Relaxed structures from a DFT study of N2 adsorbed on Co/Si-terminated CoSi(100)

They can include metastable forms and reference structures, such as a clean host or a free molecule. Learned potentials proposed many of the starting structures, and made any amorphous part.

A slab (Co48N2Si48), relaxed in rev-vdW-DF2 with the first 48 atoms held:
98
Lattice="12.4992 0 0 -3.1248 9.3744 0 0 0 25" pbc="T T F"
Co 0 2.219 6
Co 6.25 2.219 6
Co 3.125 5.344 6
Co 9.374 5.344 6
Co 0 8.469 6
Co 6.25 8.469 6
Si 0.983 0 6.055
Si 7.232 0 6.055
Si 4.107 3.125 6.055
Si 10.357 3.125 6.055
Si 0.983 6.25 6.055
Si 7.232 6.25 6.055
Si 4.687 0.58 6.874
Si 10.937 0.58 6.874
Co 2.468 1.562 6.929
Co 8.718 1.562 6.929
Si 1.562 3.704 6.874
Si 7.812 3.704 6.874
Co -0.657 4.687 6.929
Co 5.593 4.687 6.929
Si -1.562 6.829 6.874
Si 4.687 6.829 6.874
Co 2.468 7.812 6.929
Co 8.718 7.812 6.929
Co 4.687 2.468 8.21
Co 10.937 2.468 8.21
Co 1.562 5.593 8.21
Co 7.812 5.593 8.21
Co -1.562 8.718 8.21
Co 4.687 8.718 8.21
Si 0.58 1.562 8.264
Si 6.829 1.562 8.264
Si 3.704 4.687 8.264
Si 9.954 4.687 8.264
Si 0.58 7.812 8.264
Si 6.829 7.812 8.264
Co 5.344 0 9.139
Co 11.594 0 9.139
Si 3.125 0.983 9.084
Si 9.374 0.983 9.084
Co 2.219 3.125 9.139
Co 8.469 3.125 9.139
Si 0 4.107 9.084
Si 6.25 4.107 9.084
Co -0.906 6.25 9.139
Co 5.344 6.25 9.139
Si 3.125 7.232 9.084
Si 9.374 7.232 9.084
Co 0.011 2.216 10.427
Co 6.263 2.213 10.424
Co 9.387 5.341 10.427
Co 3.138 5.355 10.431
Co 0.012 8.464 10.425
Co 6.266 8.463 10.423
Si 7.236 0.002 10.487
Si 4.109 3.124 10.485
Si 10.357 3.123 10.492
Si 7.236 6.247 10.493
Si 0.985 6.255 10.499
Si -2.142 9.369 10.492
Si 4.701 0.569 11.315
Si 10.943 0.568 11.304
Co 2.477 1.541 11.297
Co 8.737 1.534 11.306
Si 1.566 3.698 11.304
Si 7.819 3.691 11.303
Co -0.64 4.662 11.313
Co 5.609 4.655 11.309
Si -1.554 6.819 11.305
Si 4.708 6.817 11.298
Co 8.741 7.785 11.314
Co 2.471 7.818 11.355
Co 4.724 2.469 12.598
Co 10.978 2.487 12.61
Co 1.609 5.61 12.619
Co 7.856 5.608 12.61
Co -1.507 8.742 12.62
Co 4.74 8.731 12.595
Si 6.852 1.527 12.824
Si 0.6 1.55 12.835
Si 3.742 4.652 12.843
Si 9.978 4.664 12.845
Si 6.862 7.792 12.845
Si 0.605 7.782 12.852
Si 3.185 0.959 13.437
Co 2.208 3.073 13.415
Co 8.451 3.063 13.407
Co -0.917 6.196 13.411
Co 5.349 6.187 13.401
Co 8.462 9.321 13.41
Si 9.466 0.942 13.472
Si 0.092 4.068 13.477
Si 6.343 4.053 13.469
Si 3.249 7.151 13.455
Si 9.471 7.193 13.475
Co 2.243 9.267 13.559
N 5.475 0.065 15.355
N 5.56 0.197 16.464
